Relaxed surfaces of UReB4 (Pbam)

Miller indices refer to the conventional cell with roughly a = 5.9 Å, b = 11.5 Å, c = 3.6 Å. A slab's termination, or an adsorbate's site, needn't be the most stable one. Unless it was free, the lattice is the bulk crystal's, which may come from another functional.

A (211) slab (160 B, 40 Re and 40 U atoms), relaxed in r2SCAN:
240
Lattice="9.3659 0 0 3.7603 23.492 0 0 0 25.5706" pbc="T T F"
B 5.813 11.459 7.83
B 12.376 23.205 7.83
B 8.852 1.37 7.86
B 9.475 5.52 7.867
B 4.68 5.607 7.948
B 9.709 7.168 7.91
B 10.226 11.372 7.885
B 6.049 13.116 7.86
B 6.672 17.266 7.867
B 11.243 17.353 7.948
B 6.906 18.914 7.91
B 7.423 23.118 7.885
U 6.053 0.861 8.017
U 3.25 12.607 8.017
Re 1.365 0.264 8.059
Re 2.222 6.033 8.125
U 6.993 6.803 8.05
Re 7.928 12.01 8.059
Re 8.785 17.779 8.125
U 4.19 18.549 8.05
B 4.193 2.733 8.177
B 10.756 14.479 8.177
B 5.081 8.695 8.259
B 11.644 20.441 8.259
B 3.396 1.256 8.493
U 1.378 3.203 8.484
B 4.31 7.178 8.543
U 2.285 9.044 8.465
B 9.959 13.002 8.493
U 7.941 14.949 8.484
B 10.873 18.924 8.543
U 8.848 20.79 8.465
Re 6.006 3.835 8.62
B 3.773 4.343 8.571
B 4.735 10.359 8.643
Re 3.203 15.581 8.62
B 10.336 16.089 8.571
B 11.298 22.105 8.643
B 8.027 2.66 8.704
B 8.332 4.473 8.686
B 9.258 10.191 8.659
B 5.224 14.406 8.704
B 5.529 16.219 8.686
B 6.455 21.937 8.659
B 8.958 8.474 8.794
Re 6.922 9.736 8.758
B 6.155 20.22 8.794
Re 4.12 21.482 8.758
B 2.248 1.035 9.973
B 2.87 4.997 10.029
B 3.158 6.837 10.005
B 3.695 10.878 10.038
B 8.811 12.781 9.973
B 9.433 16.743 10.029
B 9.721 18.583 10.005
B 10.258 22.624 10.038
B 7.444 5.152 10.064
B 8.509 11.033 10.056
Re 10.8 11.566 10.132
B 4.641 16.898 10.064
B 5.706 22.779 10.056
Re 7.997 23.312 10.132
B 6.915 2.32 10.178
B 4.112 14.066 10.178
U 8.898 0.456 10.347
Re 5.084 5.672 10.27
B 7.828 8.229 10.271
U 6.095 12.202 10.347
Re 11.647 17.418 10.27
B 5.025 19.975 10.271
U 9.834 6.315 10.358
U 7.031 18.061 10.358
B 6.216 0.804 10.75
B 3.413 12.55 10.75
U 4.215 2.742 10.773
Re 8.904 3.366 10.776
B 7.123 6.713 10.819
U 5.126 8.605 10.818
U 10.778 14.488 10.773
Re 6.101 15.112 10.776
B 4.32 18.459 10.819
U 11.689 20.351 10.818
B 6.576 3.895 10.897
Re 9.767 9.219 10.928
B 3.773 15.641 10.897
Re 6.964 20.965 10.928
B 2.75 9.757 10.995
B 7.519 9.913 10.983
B 9.313 21.503 10.995
B 4.716 21.659 10.983
B 1.523 2.229 11.059
B 1.826 4.041 11.075
B 2.429 8.036 11.092
B 8.086 13.975 11.059
B 8.389 15.787 11.075
B 8.992 19.782 11.092
B 5.025 0.58 12.19
B 5.938 6.396 12.25
B 2.222 12.326 12.19
B 3.135 18.142 12.25
B 5.637 4.564 12.25
B 1.892 10.601 12.255
B 2.834 16.31 12.25
B 8.455 22.347 12.255
B 0.887 4.704 12.395
B 6.513 10.418 12.367
Re 4.244 11.137 12.378
B 7.45 16.45 12.395
B 3.71 22.164 12.367
Re 10.808 22.883 12.378
B 0.336 1.895 12.457
Re 7.904 5.233 12.49
B 1.247 7.792 12.516
B 6.899 13.641 12.457
Re 5.101 16.979 12.49
B 7.81 19.538 12.516
U 2.314 0.016 12.556
U 3.25 5.883 12.59
U 8.878 11.762 12.556
U 9.813 17.629 12.59
U 7.004 2.273 12.981
U 7.939 8.141 13.015
U 4.201 14.02 12.981
U 5.137 19.887 13.015
B 9.007 0.365 13.055
Re 2.35 2.924 13.081
B 9.918 6.262 13.113
B 6.205 12.111 13.055
Re 8.913 14.67 13.081
B 7.115 18.008 13.113
B 9.367 3.453 13.176
Re 3.207 8.766 13.193
B 10.304 9.485 13.204
B 6.564 15.199 13.176
Re 9.77 20.512 13.193
B 7.501 21.231 13.204
B 4.316 1.761 13.321
B 4.617 3.593 13.32
B 5.559 9.302 13.316
B 10.879 13.507 13.321
B 11.18 15.339 13.32
B 12.122 21.048 13.316
B 5.229 7.577 13.381
B 11.792 19.323 13.381
B 7.825 0.121 14.479
B 8.428 4.116 14.495
B 8.731 5.928 14.512
B 5.022 11.867 14.479
B 5.625 15.862 14.495
B 5.928 17.674 14.512
B 9.298 9.99 14.587
B 4.701 10.146 14.576
Re 7.05 10.684 14.643
B 6.495 21.736 14.587
B 11.264 21.892 14.576
Re 4.247 22.43 14.643
B 3.678 4.261 14.674
B 10.241 16.007 14.674
B 3.131 1.444 14.752
Re 1.35 4.791 14.795
U 6.039 5.415 14.797
B 4.038 7.353 14.821
U 2.325 11.298 14.753
B 9.694 13.19 14.752
Re 7.913 16.537 14.795
U 3.236 17.161 14.797
B 10.601 19.099 14.821
U 8.888 23.044 14.753
U 0.42 1.842 15.212
U 1.356 7.701 15.224
U 6.983 13.588 15.212
U 7.919 19.447 15.224
Re 5.17 2.484 15.3
B 8.989 11.674 15.3
Re 2.367 14.231 15.3
B 6.186 23.42 15.3
B 3.339 5.837 15.392
Re 6.017 8.337 15.439
B 9.902 17.583 15.392
Re 3.214 20.083 15.439
B 2.81 3.005 15.506
B 7.384 3.16 15.542
B 8.308 8.87 15.515
B 3.756 9.025 15.533
B 9.373 14.751 15.506
B 4.581 14.906 15.542
B 5.505 20.616 15.515
B 10.319 20.771 15.533
B 7.096 1.319 15.565
B 8.006 7.122 15.598
B 4.293 13.065 15.565
B 5.203 18.868 15.598
Re 9.895 10.167 16.813
B 7.859 11.429 16.776
Re 7.092 21.913 16.813
B 5.056 23.175 16.776
B 1.922 3.684 16.884
B 2.227 5.497 16.866
B 2.716 9.544 16.928
B 7.559 9.712 16.911
B 8.485 15.43 16.884
B 8.79 17.243 16.866
B 9.279 21.29 16.928
B 4.756 21.458 16.911
B 5.944 0.979 17.028
B 6.481 3.814 17
Re 4.248 4.322 16.951
B 3.142 12.725 17.028
B 3.678 15.56 17
Re 10.811 16.068 16.951
U 8.876 4.954 17.086
B 6.858 6.901 17.077
U 5.166 10.858 17.105
U 6.073 16.7 17.086
B 4.055 18.647 17.077
U 11.729 22.605 17.105
B 2.37 11.208 17.312
B 8.933 22.954 17.312
Re 8.032 2.123 17.446
B 6.061 5.424 17.394
Re 5.229 13.869 17.446
B 3.258 17.17 17.394
U 3.261 1.354 17.52
Re 8.889 7.893 17.512
U 9.824 13.1 17.52
Re 6.086 19.639 17.512
B 5.574 2.55 17.622
U 4.201 7.296 17.553
B 2.772 14.296 17.622
U 10.764 19.042 17.553
B 0.545 0.989 17.661
B 0.779 2.637 17.704
B 1.402 6.787 17.71
B 1.638 8.444 17.741
B 6.591 8.531 17.686
B 7.108 12.735 17.661
B 7.342 14.383 17.704
B 7.965 18.533 17.71
B 8.201 20.19 17.741
B 3.789 20.277 17.686

A (041) slab (96 B, 24 Re and 24 U atoms), relaxed in r2SCAN:
144
Lattice="5.9345 0 0 0 18.5124 0 0 0 27.8078" pbc="T T F"
B 1.61 3.709 7.844
B 1.357 12.965 7.844
B 5.873 3.678 7.863
B 0.673 8.215 7.934
B 3.028 12.934 7.863
B 2.294 17.471 7.934
U 0.765 1.069 8
U 2.203 10.325 8
Re 0.733 5.706 8.102
Re 2.234 14.962 8.102
B 3.724 8.186 8.209
B 5.178 17.442 8.209
U 3.718 5.313 8.438
U 5.184 14.569 8.438
B 2.154 7.621 8.528
B 0.813 16.877 8.528
Re 3.791 0.534 8.627
B 5.246 7.506 8.591
Re 5.111 9.79 8.627
B 3.655 16.762 8.592
B 2.822 2.75 8.692
B 4.672 2.714 8.732
B 0.145 12.006 8.692
B 4.23 11.97 8.732
B 1.708 6.523 9.965
B 5.77 6.487 10.014
B 3.132 15.743 10.014
B 1.259 15.779 9.965
B 2.289 1.758 10.056
B 0.679 11.015 10.056
B 5.148 1.666 10.201
B 3.753 10.922 10.202
U 0.748 3.926 10.335
Re 0.82 8.585 10.27
U 2.219 13.183 10.335
Re 2.146 17.841 10.269
B 0.794 1.194 10.782
Re 3.791 3.484 10.77
U 3.732 8.194 10.77
B 2.174 10.45 10.782
Re 5.11 12.74 10.77
U 5.17 17.45 10.77
B 3.648 1.092 10.907
B 5.253 10.349 10.907
B 2.809 5.625 11.039
B 0.158 14.881 11.039
B 4.669 5.597 11.074
B 4.233 14.853 11.074
B 1.253 0.078 12.219
B 1.714 9.334 12.219
B 3.129 0.056 12.252
B 5.772 9.312 12.253
B 2.291 4.587 12.356
B 0.677 13.843 12.356
Re 2.139 2.172 12.488
B 5.136 4.481 12.48
Re 0.828 11.428 12.488
B 3.766 13.737 12.48
U 0.748 6.741 12.565
U 2.219 15.997 12.565
U 5.185 1.765 12.993
U 3.717 11.022 12.993
B 0.793 4.022 13.075
Re 3.789 6.337 13.054
B 2.174 13.278 13.075
Re 5.113 15.593 13.054
B 3.647 3.915 13.187
B 5.255 13.171 13.187
B 4.67 8.442 13.337
B 2.812 8.468 13.31
B 0.156 17.724 13.31
B 4.231 17.698 13.337
B 1.264 2.903 14.471
B 3.123 2.876 14.498
B 5.779 12.132 14.498
B 1.703 12.159 14.471
B 2.287 7.429 14.62
B 0.68 16.685 14.62
B 5.142 7.322 14.733
B 3.76 16.578 14.733
U 2.218 0.323 14.815
Re 2.146 5.007 14.754
U 0.75 9.579 14.815
Re 0.822 14.263 14.754
U 5.187 4.603 15.243
U 3.715 13.859 15.243
B 0.799 6.863 15.327
Re 3.796 9.172 15.319
B 2.169 16.12 15.327
Re 5.106 18.428 15.319
B 3.644 6.757 15.452
B 5.258 16.013 15.452
B 0.162 2.032 15.555
B 4.22 2.01 15.589
B 2.805 11.288 15.555
B 4.682 11.266 15.589
B 1.266 5.747 16.733
B 1.702 15.003 16.733
B 3.125 5.719 16.769
B 5.777 14.975 16.769
B 0.681 0.996 16.901
B 2.286 10.252 16.901
B 3.761 0.894 17.026
U 2.203 3.15 17.037
Re 2.143 7.86 17.038
B 5.141 10.151 17.026
U 0.765 12.406 17.037
Re 0.824 17.116 17.038
Re 5.114 2.759 17.538
U 5.186 7.418 17.473
Re 3.788 12.015 17.538
U 3.716 16.674 17.473
B 2.181 0.422 17.606
B 0.786 9.678 17.606
B 5.256 0.33 17.752
B 4.226 4.821 17.843
B 0.165 4.857 17.794
B 3.646 9.586 17.752
B 2.803 14.114 17.794
B 4.675 14.078 17.843
B 1.263 8.63 19.076
B 3.112 8.595 19.116
B 1.705 17.886 19.076
B 5.79 17.851 19.116
Re 0.824 1.554 19.181
B 0.688 3.838 19.217
Re 2.143 10.811 19.181
B 2.279 13.094 19.216
B 3.78 3.723 19.28
B 5.122 12.979 19.28
U 2.217 6.031 19.37
U 0.751 15.288 19.37
B 2.211 3.158 19.598
B 0.757 12.415 19.599
Re 5.201 5.638 19.706
Re 3.701 14.895 19.706
U 3.732 1.019 19.807
U 5.17 10.275 19.807
B 5.261 3.13 19.874
B 0.061 7.667 19.945
B 3.64 12.386 19.874
B 2.906 16.923 19.945
B 4.325 7.636 19.964
B 4.577 16.892 19.964

A (141) slab (160 B, 40 Re and 40 U atoms, net moment 1.1 μB), relaxed in r2SCAN:
240
Lattice="13.906 0 0 6.3549 16.9024 0 0 0 25.9669" pbc="T T F"
B 4.353 10.106 7.951
B 5.481 11.261 7.983
U 17.097 12.736 8.199
U 10.061 12.775 8.2
B 9.873 15.438 8.223
B 16.836 15.434 8.224
B 6.829 1.154 8.371
B 13.785 1.161 8.365
B 1.151 2.258 8.405
B 8.098 2.254 8.411
B 7.474 13.292 8.385
B 14.391 13.3 8.374
Re 1.797 0.16 8.468
Re 8.743 0.153 8.472
U 5.713 3.766 8.691
U 12.675 3.752 8.682
B 15.621 8.944 8.687
B 8.682 8.976 8.668
B 12.41 6.549 8.75
B 5.467 6.572 8.774
Re 3.908 8.168 8.821
B 16.733 10.189 8.809
Re 7.63 11.126 8.813
B 5.895 12.679 8.775
B 8.341 14.76 8.793
B 15.302 14.757 8.783
U 12.598 15.409 8.779
U 19.548 15.432 8.779
B 3.083 4.319 8.875
B 10.043 4.297 8.88
Re 10.784 8.037 8.912
B 9.817 10.178 8.929
Re 14.619 11.186 8.871
B 12.933 12.645 8.9
B 17.338 16.859 9.047
B 10.391 16.857 9.054
B 12.287 1.116 9.244
B 5.336 1.114 9.251
Re 3.208 2.185 9.283
Re 10.155 2.176 9.283
B 1.496 3.724 9.289
B 8.45 3.714 9.297
B 10.904 5.73 9.275
B 3.934 5.775 9.26
U 15.146 6.448 9.28
U 8.217 6.459 9.301
B 5.985 7.909 9.849
B 12.928 7.896 9.828
B 7.361 9.003 9.802
B 14.302 8.999 9.772
B 11.859 13.172 10.226
B 18.815 13.187 10.243
U 5.093 10.459 10.344
U 12.035 10.465 10.258
B 9.349 11.142 10.345
B 16.316 11.129 10.343
B 7.977 15.791 10.318
B 14.928 15.785 10.32
Re 10.068 14.718 10.399
Re 17.023 14.716 10.398
B 2.94 0.065 10.466
B 9.89 0.063 10.464
B 14.409 4.232 10.748
B 3.517 6.691 10.706
B 10.47 6.691 10.7
B 4.973 2.12 10.777
B 11.923 2.12 10.771
B 7.461 4.231 10.755
Re 5.761 5.784 10.837
Re 12.711 5.774 10.841
U 7.625 1.446 10.862
U 0.671 1.452 10.853
Re 9.421 8.899 10.926
Re 16.403 8.877 10.914
B 10.282 12.503 10.939
B 17.244 12.498 10.946
U 7.583 13.139 10.941
B 4.692 7.936 11.023
B 11.651 7.944 11.021
B 7.744 10.396 10.973
B 14.713 10.38 10.973
U 14.569 13.145 10.965
B 12.295 14.523 11.264
B 19.248 14.532 11.262
Re 11.487 16.815 11.343
Re 18.438 16.82 11.332
B 5.897 3.493 11.4
B 12.845 3.493 11.395
B 6.613 15.716 11.413
B 13.565 15.706 11.419
B 3.374 1.459 11.469
B 10.322 1.457 11.466
U 3.177 4.177 11.482
U 10.126 4.177 11.483
B 7.85 5.626 11.92
B 14.801 5.632 11.911
B 9.192 6.749 11.902
B 16.148 6.745 11.89
U 6.937 8.199 12.418
U 13.892 8.202 12.401
B 4.251 8.885 12.444
B 11.2 8.896 12.433
B 6.802 10.919 12.401
B 13.759 10.926 12.391
B 9.862 13.551 12.414
B 16.823 13.555 12.434
Re 5.007 12.46 12.513
Re 11.965 12.463 12.491
B 11.137 14.74 12.545
B 18.092 14.743 12.547
B 5.435 4.424 12.836
B 12.385 4.428 12.829
B 2.421 1.978 12.895
B 9.376 1.973 12.889
U 8.875 16.099 12.901
U 15.827 16.094 12.908
B 13.171 16.761 12.914
B 20.122 16.771 12.892
Re 7.663 3.505 12.962
Re 14.621 3.516 12.95
Re 4.35 6.597 13.017
Re 11.309 6.609 13.005
B 6.586 5.686 13.138
B 13.536 5.69 13.131
B 9.595 8.141 13.078
B 16.551 8.135 13.072
B 5.204 10.246 13.075
B 12.155 10.255 13.053
U 9.5 10.922 13.059
U 16.451 10.917 13.066
B 7.234 12.273 13.42
B 14.189 12.277 13.422
B 0.815 1.229 13.523
B 7.771 1.217 13.534
U 12.034 1.915 13.548
B 8.503 13.462 13.532
Re 6.413 14.556 13.454
Re 13.362 14.553 13.476
U 5.079 1.912 13.566
B 15.464 13.465 13.553
B 11.567 16.09 13.576
B 18.524 16.097 13.566
B 11.121 4.488 14.047
B 2.823 3.369 14.077
B 9.779 3.365 14.064
B 4.17 4.481 14.056
U 8.845 5.937 14.484
U 15.794 5.936 14.485
B 8.649 8.657 14.501
B 15.597 8.655 14.497
B 11.761 11.31 14.548
B 6.127 6.621 14.571
B 13.075 6.62 14.566
Re 6.888 10.196 14.635
Re 13.839 10.201 14.624
B 4.807 11.3 14.554
B 6.078 12.484 14.704
B 13.031 12.493 14.703
B 7.321 2.17 14.946
B 14.279 2.177 14.944
Re 9.55 1.215 15.041
U 10.757 13.871 15.001
U 17.743 13.877 15.026
B 8.082 14.519 15.021
B 15.044 14.513 15.028
B 10.613 16.636 14.994
B 17.583 16.621 14.994
Re 2.568 1.237 15.053
Re 6.26 4.339 15.126
Re 13.211 4.329 15.129
U 4.394 8.661 15.114
U 11.347 8.668 15.105
B 4.562 5.882 15.219
B 11.51 5.883 15.212
B 7.049 7.994 15.196
B 13.999 7.993 15.19
B 1.548 3.423 15.261
B 8.502 3.422 15.267
B 16.031 10.049 15.501
B 9.081 10.05 15.503
B 10.398 11.232 15.647
B 17.349 11.226 15.649
Re 8.303 12.3 15.569
Re 15.258 12.298 15.568
B 9.01 15.887 15.624
B 15.978 15.875 15.622
U 6.327 16.557 15.623
B 6.511 13.829 15.724
B 13.467 13.844 15.741
U 13.291 16.551 15.708
B 6.043 2.218 16.139
B 12.986 2.205 16.118
B 4.67 1.114 16.195
B 11.61 1.11 16.165
U 3.825 3.666 16.687
U 10.754 3.655 16.666
B 15.037 4.339 16.707
B 8.067 4.384 16.692
B 3.569 6.389 16.678
B 10.521 6.4 16.669
Re 8.816 7.938 16.684
Re 15.763 7.929 16.684
B 6.684 8.998 16.723
B 13.635 8.999 16.716
B 7.989 10.157 16.92
B 14.936 10.16 16.913
B 15.509 16.838 17.038
Re 1.157 1.946 17.146
Re 8.187 2.076 17.054
B 8.928 5.817 17.087
B 15.888 5.795 17.092
B 12.393 14.371 17.067
Re 10.707 15.831 17.096
B 13.504 3.542 17.193
B 6.562 3.565 17.217
U 5.779 11.585 17.188
U 12.728 11.607 17.188
B 10.024 12.259 17.184
B 16.985 12.256 17.174
B 5.525 14.337 17.192
Re 17.696 15.891 17.153
B 8.593 16.827 17.158
B 10.289 1.138 17.299
B 3.35 1.17 17.28
U 13.258 6.348 17.276
U 6.296 6.362 17.285
Re 10.228 9.961 17.495
Re 17.175 9.954 17.499
B 3.914 7.856 17.561
B 10.873 7.86 17.556
B 5.186 8.953 17.602
B 12.142 8.96 17.596
B 10.935 13.716 17.593
B 17.852 13.725 17.582
B 8.49 11.582 17.743
B 15.453 11.578 17.744
U 15.266 14.242 17.767
U 8.229 14.281 17.768
B 0.712 0.008 18.015
B 5.939 15.755 17.984

A (110) slab (64 B, 16 Re and 16 U atoms), relaxed in r2SCAN:
96
Lattice="7.2459 0 0 0 12.9583 0 0 0 25.7247" pbc="T T F"
U 0 1.874 7.748
U 3.623 1.874 7.748
B 1.811 3.849 7.835
B 5.434 3.849 7.835
B 1.811 5.614 8.191
B 5.434 5.614 8.191
B 1.811 0.082 8.564
B 5.434 0.082 8.564
Re 0 4.584 8.934
Re 3.623 4.584 8.934
U 0 7.662 8.992
U 3.623 7.662 8.992
B 1.811 9.662 9.194
B 5.434 9.662 9.194
B 1.811 11.429 9.29
B 5.434 11.429 9.29
B 1.811 3.054 9.447
B 5.434 3.054 9.447
B 1.811 1.354 9.763
B 5.434 1.354 9.763
B 1.811 5.935 9.877
B 5.434 5.935 9.877
Re 0 12.887 9.979
Re 3.623 12.887 9.979
Re 0 10.292 10.419
Re 3.623 10.292 10.419
B 1.811 4.342 10.615
B 5.434 4.342 10.615
B 1.811 8.891 10.773
B 5.434 8.891 10.773
B 1.811 7.165 11.095
B 5.434 7.165 11.095
B 1.811 11.756 11.053
B 5.434 11.756 11.053
B 1.811 0.524 11.394
B 5.434 0.524 11.394
U 0 2.553 11.412
U 3.623 2.553 11.412
Re 0 5.682 11.425
Re 3.623 5.682 11.425
B 1.811 10.271 11.987
B 5.434 10.271 11.987
B 1.811 4.462 12.338
B 5.434 4.462 12.338
B 1.811 6.275 12.719
B 5.434 6.275 12.719
U 0 8.385 12.728
U 3.623 8.385 12.728
B 1.811 1.248 13.006
B 5.434 1.248 13.006
U 0 12.096 12.997
U 3.623 12.096 12.997
B 1.811 3.061 13.387
B 5.434 3.061 13.387
B 1.811 10.21 13.738
B 5.434 10.21 13.738
Re 0 1.84 14.299
Re 3.623 1.84 14.299
U 0 4.97 14.313
U 3.623 4.97 14.313
B 1.811 6.998 14.331
B 5.434 6.998 14.331
B 1.811 0.358 14.629
B 5.434 0.358 14.629
B 1.811 8.725 14.672
B 5.434 8.725 14.672
B 1.811 11.59 14.952
B 5.434 11.59 14.952
B 1.811 3.181 15.11
B 5.434 3.181 15.11
Re 0 10.189 15.306
Re 3.623 10.189 15.306
Re 0 7.594 15.746
Re 3.623 7.594 15.746
B 1.811 1.587 15.848
B 5.434 1.587 15.848
B 1.811 6.169 15.962
B 5.434 6.169 15.962
B 1.811 4.468 16.277
B 5.434 4.468 16.277
B 1.811 9.052 16.435
B 5.434 9.052 16.435
B 1.811 10.819 16.531
B 5.434 10.819 16.531
U 0 12.819 16.733
U 3.623 12.819 16.733
Re 0 2.938 16.791
Re 3.623 2.938 16.791
B 1.811 7.44 17.161
B 5.434 7.44 17.161
B 1.811 1.908 17.533
B 5.434 1.908 17.533
B 1.811 3.674 17.89
B 5.434 3.674 17.89
U 0 5.649 17.976
U 3.623 5.649 17.976

A (131) slab (160 B, 40 Re and 40 U atoms), relaxed in r2SCAN with the first 86 atoms held:
240
Lattice="13.906 0 0 1.2897 14.7904 0 0 0 27.2063" pbc="T T F"
B 2.664 8.525 11.559
B 9.617 8.525 11.559
Re 4.366 6.999 11.721
Re 11.319 6.999 11.721
B 5.428 4.816 11.856
B 12.381 4.816 11.856
B 6.59 6.095 11.974
B 13.543 6.095 11.974
Re 0.699 3.912 12.109
Re 7.652 3.912 12.109
B 2.401 2.386 12.271
B 9.354 2.386 12.271
B 6.073 13.045 12.527
B 13.026 13.045 12.527
B 6.821 0.306 12.581
B 13.774 0.306 12.581
B 4.797 11.846 12.561
B 11.75 11.846 12.561
U 3.816 14.435 12.691
U 10.769 14.435 12.691
Re 6.898 10.772 12.774
Re 13.851 10.772 12.774
U 5.059 2.421 12.941
U 12.012 2.421 12.941
B 1.725 9.244 12.874
B 8.678 9.244 12.874
B 0.807 1.744 13.004
B 7.76 1.744 13.004
B 4.152 5.039 13.035
B 11.105 5.039 13.035
B 2.801 3.933 13.203
B 9.754 3.933 13.203
B 6.146 7.228 13.235
B 13.099 7.228 13.235
U 1.894 6.551 13.298
U 8.847 6.551 13.298
B 6.517 14.518 13.365
B 13.47 14.518 13.365
U 4.427 9.327 13.548
U 11.38 9.327 13.548
Re 1.344 12.991 13.464
Re 8.297 12.991 13.464
B 7.085 8.666 13.657
B 14.038 8.666 13.657
B 2.17 10.717 13.711
B 9.123 10.717 13.711
B 3.446 11.917 13.677
B 10.399 11.917 13.677
B 4.552 6.586 13.967
B 11.505 6.586 13.967
Re 6.254 5.06 14.13
Re 13.207 5.06 14.13
B 0.363 2.877 14.264
B 7.316 2.877 14.264
B 1.525 4.156 14.383
B 8.478 4.156 14.383
Re 2.587 1.972 14.517
Re 9.54 1.972 14.517
B 4.289 0.447 14.679
B 11.242 0.447 14.679
B 1.008 11.106 14.935
B 7.961 11.106 14.935
B 6.685 9.906 14.969
B 13.638 9.906 14.969
B 3.046 13.157 14.99
B 9.999 13.157 14.99
U 5.704 12.496 15.099
U 12.656 12.496 15.099
Re 1.833 8.832 15.182
Re 8.786 8.832 15.182
U 6.946 0.481 15.349
U 13.899 0.481 15.349
B 3.613 7.305 15.282
B 10.566 7.305 15.282
B 6.04 3.099 15.443
B 12.993 3.099 15.443
B 3.985 14.595 15.412
B 10.938 14.595 15.412
B 4.688 1.994 15.612
B 11.641 1.994 15.612
B 1.081 5.288 15.643
B 8.034 5.288 15.643
U 3.782 4.612 15.706
U 10.735 4.612 15.706
B 1.452 12.579 15.773
B 8.405 12.579 15.773
B 1.119 2.02 7.792
B 8.072 2.02 7.792
B 6.81 0.914 7.922
B 13.763 0.914 7.922
U 5.66 3.512 7.883
U 12.613 3.512 7.883
B 3.053 4.115 7.992
B 10.006 4.115 7.992
U 1.335 6.33 8.147
U 8.288 6.33 8.147
B 4.793 13.105 8.132
B 11.746 13.105 8.132
Re 3.067 14.743 8.148
Re 10.02 14.743 8.148
B 3.928 5.455 8.388
B 10.881 5.455 8.388
B 7.454 8.862 8.409
B 14.407 8.862 8.409
B 1.47 3.583 8.474
B 8.423 3.583 8.474
U 5.043 10.438 8.481
U 11.996 10.438 8.481
B 6.152 7.871 8.597
B 13.105 7.871 8.597
B 2.391 11.015 8.595
B 9.344 11.015 8.595
Re 3.166 2.048 8.687
Re 10.119 2.048 8.687
U 7.511 13.174 8.688
U 14.464 13.174 8.688
B 5.315 1.002 8.8
B 12.268 1.002 8.8
B 3.267 12.514 8.797
B 10.22 12.514 8.797
B 5.304 14.622 8.757
B 12.257 14.622 8.757
B 7.777 10.44 9.077
B 14.73 10.44 9.077
Re 2.523 8.925 9.285
Re 9.476 8.925 9.285
B 3.55 6.784 9.391
B 10.503 6.784 9.391
B 4.716 8.046 9.505
B 11.669 8.046 9.505
Re 5.712 5.927 9.617
Re 12.665 5.927 9.617
B 0.486 4.335 9.809
B 7.439 4.335 9.809
B 2.924 0.146 10.146
B 9.877 0.146 10.146
B 4.954 2.23 10.159
B 11.907 2.23 10.159
B 2.899 13.752 10.163
B 9.852 13.752 10.163
U 0.651 1.583 10.329
U 7.604 1.583 10.329
B 6.791 11.167 10.44
B 13.744 11.167 10.44
Re 4.995 12.72 10.39
Re 11.948 12.72 10.39
B 5.872 3.696 10.564
B 12.825 3.696 10.564
U 3.14 4.351 10.599
U 10.093 4.351 10.599
B 2.277 6.973 10.627
B 9.23 6.973 10.627
B 0.896 5.882 10.772
B 7.849 5.882 10.772
B 4.273 9.159 10.832
B 11.226 9.159 10.832
B 3.354 1.67 10.937
B 10.307 1.67 10.937
U 6.97 8.515 10.946
U 13.923 8.515 10.946
Re 5.123 0.127 11.042
Re 12.076 0.127 11.042
B 5.207 10.597 11.229
B 12.16 10.597 11.229
U 2.524 11.244 11.156
U 9.477 11.244 11.156
B 7.224 12.645 11.279
B 14.177 12.645 11.279
B 1.542 13.84 11.264
B 8.495 13.84 11.264
U 6.282 7.388 15.912
U 13.235 7.388 15.912
Re 3.214 11.041 15.884
Re 10.167 11.041 15.884
B 1.993 6.736 16.071
B 8.946 6.736 16.071
B 4.001 8.816 16.111
B 10.954 8.816 16.111
B 5.308 9.994 16.081
B 12.261 9.994 16.081
B 6.444 4.652 16.4
B 13.397 4.652 16.4
Re 1.179 3.117 16.535
Re 8.132 3.117 16.535
B 2.246 0.96 16.664
B 9.199 0.96 16.664
B 3.425 2.235 16.809
B 10.378 2.235 16.809
Re 4.54 0.017 16.903
Re 11.493 0.017 16.903
B 7.45 13.308 17.061
B 14.403 13.308 17.061
B 1.615 7.939 17.441
B 8.568 7.939 17.441
B 4.889 11.206 17.439
B 11.842 11.206 17.439
B 2.899 9.137 17.472
B 9.852 9.137 17.472
U 7.581 10.532 17.53
U 14.534 10.532 17.53
Re 3.743 6.891 17.564
Re 10.696 6.891 17.564
B 0.975 1.182 17.849
B 7.928 1.182 17.849
B 5.454 5.363 17.772
B 12.407 5.363 17.772
U 3.204 13.381 17.762
U 10.157 13.381 17.762
B 5.82 12.638 17.896
B 12.773 12.638 17.896
B 6.582 0.12 18.115
B 13.535 0.12 18.115
B 2.988 3.394 18.078
B 9.941 3.394 18.078
Re 5.165 8.978 18.087
Re 12.118 8.978 18.087
U 5.697 2.679 18.178
U 12.65 2.679 18.178
B 3.314 10.671 18.235
B 10.267 10.671 18.235
B 3.857 4.855 18.274
B 10.81 4.855 18.274
B 7.071 7.997 18.336
B 14.024 7.997 18.336
U 1.226 5.429 18.391
U 8.179 5.429 18.391
B 5.803 6.917 18.46
B 12.756 6.917 18.46
Re 3.113 1.16 18.747
Re 10.066 1.16 18.747
B 1.48 2.668 18.715
B 8.433 2.668 18.715
B 5.374 13.9 19.027
B 12.327 13.9 19.027
B 5.193 0.331 19.158
B 12.146 0.331 19.158
B 2.19 11.638 19.16
B 9.143 11.638 19.16
Re 7.572 13.01 19.188
Re 14.525 13.01 19.188
